Relaxed point defects in Hf3SiC (Cmcm)

Each is one defect in a periodic cell, named by the atoms that it adds and removes. Nearby atoms may have rearranged, and its site needn't be the most stable one. Unless it was free, the lattice is the bulk crystal's, which may come from another functional.

Ru in place of one Hf atom (C12Hf35RuSi12), relaxed in PBEsol:
60
Lattice="-10.1766 0 0 5.0883 5.4845 8.645 0 21.938 17.2901" pbc="T T T"
Hf -6.794 4.027 3.869
Hf -3.383 4.027 3.869
Hf 0 4.031 3.901
C -8.484 5.473 4.33
C -5.088 5.47 4.314
C -1.692 5.473 4.33
Hf -5.088 4.9 6.486
Hf -1.705 4.876 6.498
Hf 1.705 4.876 6.498
Hf 0 6.939 8.202
Hf -6.762 6.972 8.201
Hf -3.414 6.972 8.201
C -6.767 10.945 8.643
C -3.409 10.945 8.643
C 0 10.95 8.646
C -5.088 5.513 8.652
C -1.707 5.502 8.651
C 1.707 5.502 8.651
Hf -1.705 9.5 9.079
Hf 1.705 9.5 9.079
Ru -5.088 9.579 9.202
Si 0 8.231 10.809
Si -3.46 8.293 10.753
Si 3.46 8.293 10.753
Hf -6.763 11.522 10.806
Hf -3.414 11.522 10.806
Hf 0 11.56 10.798
Si -8.47 13.663 10.798
Si -5.088 13.677 10.803
Si -1.707 13.663 10.798
Hf -6.785 15.014 12.516
Hf -3.391 15.014 12.516
Hf 0 15.012 12.498
C -8.481 16.452 12.966
C -5.088 16.455 12.969
C -1.696 16.452 12.966
Hf -5.088 12.409 13.408
Hf -1.702 12.407 13.397
Hf 1.702 12.407 13.397
Si -3.389 13.727 15.121
Si 0 13.708 15.07
Si 3.389 13.727 15.121
Hf -5.088 15.84 15.125
Hf -1.664 15.809 15.133
Hf 1.664 15.809 15.133
Si -5.088 19.204 15.158
Hf -6.814 17.869 16.849
Hf -3.363 17.869 16.849
Hf 0 17.831 16.85
Hf -1.694 20.511 17.741
Hf 1.694 20.511 17.741
Hf -5.088 20.511 17.751
Hf -6.822 22.607 19.45
Hf -3.355 22.607 19.45
Hf 0 22.556 19.461
Hf -5.088 23.376 22.068
Hf -1.699 23.387 22.069
Hf 1.699 23.387 22.069
Si -3.407 24.709 23.782
Si 3.407 24.709 23.782

Ru in place of one Si atom (C12Hf36RuSi11), relaxed in PBEsol:
60
Lattice="-10.1766 0 0 5.0883 5.4845 8.645 0 21.938 17.2901" pbc="T T T"
C -6.782 0.001 0.002
C -3.394 0.001 0.002
Si -8.48 2.736 2.161
Si -5.088 2.73 2.161
Si -1.696 2.736 2.161
Hf -6.787 4.036 3.882
Hf -3.39 4.036 3.882
Hf 0 4.019 3.901
C -8.485 5.484 4.326
C -1.692 5.484 4.326
Hf -5.088 4.887 6.475
Hf -1.698 4.864 6.49
Hf 1.698 4.864 6.49
Hf -6.79 6.938 8.202
Hf -3.386 6.938 8.202
Hf 0 6.929 8.207
C -5.088 5.513 8.629
C 0 10.968 8.651
Hf -5.088 9.503 9.067
Hf -1.699 9.52 9.086
Hf 1.699 9.52 9.086
Hf -6.727 11.576 10.806
Hf -3.449 11.576 10.806
Hf 0 11.579 10.806
Si -8.478 13.676 10.806
Ru -5.088 13.704 10.806
Si -1.699 13.676 10.806
Hf -6.753 15.007 12.5
Hf -3.423 15.007 12.5
Hf 0 15.004 12.526
C 0 10.968 12.961
Hf -5.088 12.409 13.42
Hf -1.701 12.404 13.418
Hf 1.701 12.404 13.418
Si -3.395 13.739 15.134
Si 0 13.723 15.123
Si 3.395 13.739 15.134
Hf -1.698 15.833 15.122
Hf 1.698 15.833 15.122
Hf -5.088 15.856 15.137
Hf -6.789 17.889 16.84
Hf -3.387 17.889 16.84
Hf 0 17.894 16.838
C -1.692 16.453 17.287
C 1.692 16.453 17.287
Hf -5.088 20.489 17.732
Hf -1.665 20.491 17.757
Hf 1.665 20.491 17.757
Hf -6.798 22.55 19.451
Hf -3.379 22.55 19.451
Hf 0 22.566 19.451
C -3.394 21.939 21.611
C 3.394 21.939 21.611
C 0 21.967 21.629
Hf -5.088 23.383 22.05
Hf -1.702 23.391 22.056
Hf 1.702 23.391 22.056
Si -3.395 24.708 23.769
Si 0 24.692 23.779
Si 3.395 24.708 23.769

Ru in place of one C atom (C11Hf36RuSi12), relaxed in PBEsol:
60
Lattice="-10.1766 0 0 5.0883 5.4845 8.645 0 21.938 17.2901" pbc="T T T"
C -6.726 0 0
C -3.45 0 0
Ru 0 0 0
Hf -6.794 4.042 3.898
Hf -3.382 4.042 3.898
Hf 0 4.022 3.879
C -8.483 5.49 4.328
C -1.693 5.49 4.328
Hf -5.088 4.731 6.353
Hf -1.636 4.84 6.471
Hf 1.636 4.84 6.471
Si -5.088 8.213 6.5
Hf 0 6.942 8.169
Hf -6.988 7.026 8.195
Hf -3.188 7.026 8.195
C -6.773 10.969 8.645
C -3.404 10.969 8.645
C 0 10.969 8.645
Hf -5.088 9.502 9.095
Hf -1.701 9.538 9.08
Hf 1.701 9.538 9.08
Si -3.342 8.263 10.828
Si 0 8.26 10.823
Si 3.342 8.263 10.828
Hf 0 11.535 10.806
Hf -6.755 11.583 10.809
Hf -3.422 11.583 10.809
Si -8.521 13.629 10.865
Si -1.656 13.629 10.865
Hf -6.796 15.006 12.513
Hf -3.381 15.006 12.513
Hf 0 15.025 12.523
C 0 10.992 12.949
C -5.088 16.43 12.986
Hf -5.088 12.398 13.412
Hf -1.708 12.417 13.422
Hf 1.708 12.417 13.422
Si -3.433 13.794 15.07
Si 3.433 13.794 15.07
Hf -1.666 15.839 15.127
Hf 1.666 15.839 15.127
Hf -5.088 15.887 15.129
Si -8.431 19.159 15.107
Si -5.088 19.162 15.112
Si -1.746 19.159 15.107
Hf 0 17.92 16.84
Hf -6.789 17.884 16.855
Hf -3.388 17.884 16.855
Hf -1.9 20.396 17.74
Hf 1.9 20.396 17.74
Hf -5.088 20.48 17.766
Si 0 19.209 19.435
Hf -6.724 22.583 19.464
Hf -3.452 22.583 19.464
Hf 0 22.691 19.582
C -3.395 21.933 21.607
C 3.395 21.933 21.607
Hf -1.706 23.381 22.037
Hf 1.706 23.381 22.037
Hf -5.088 23.4 22.057
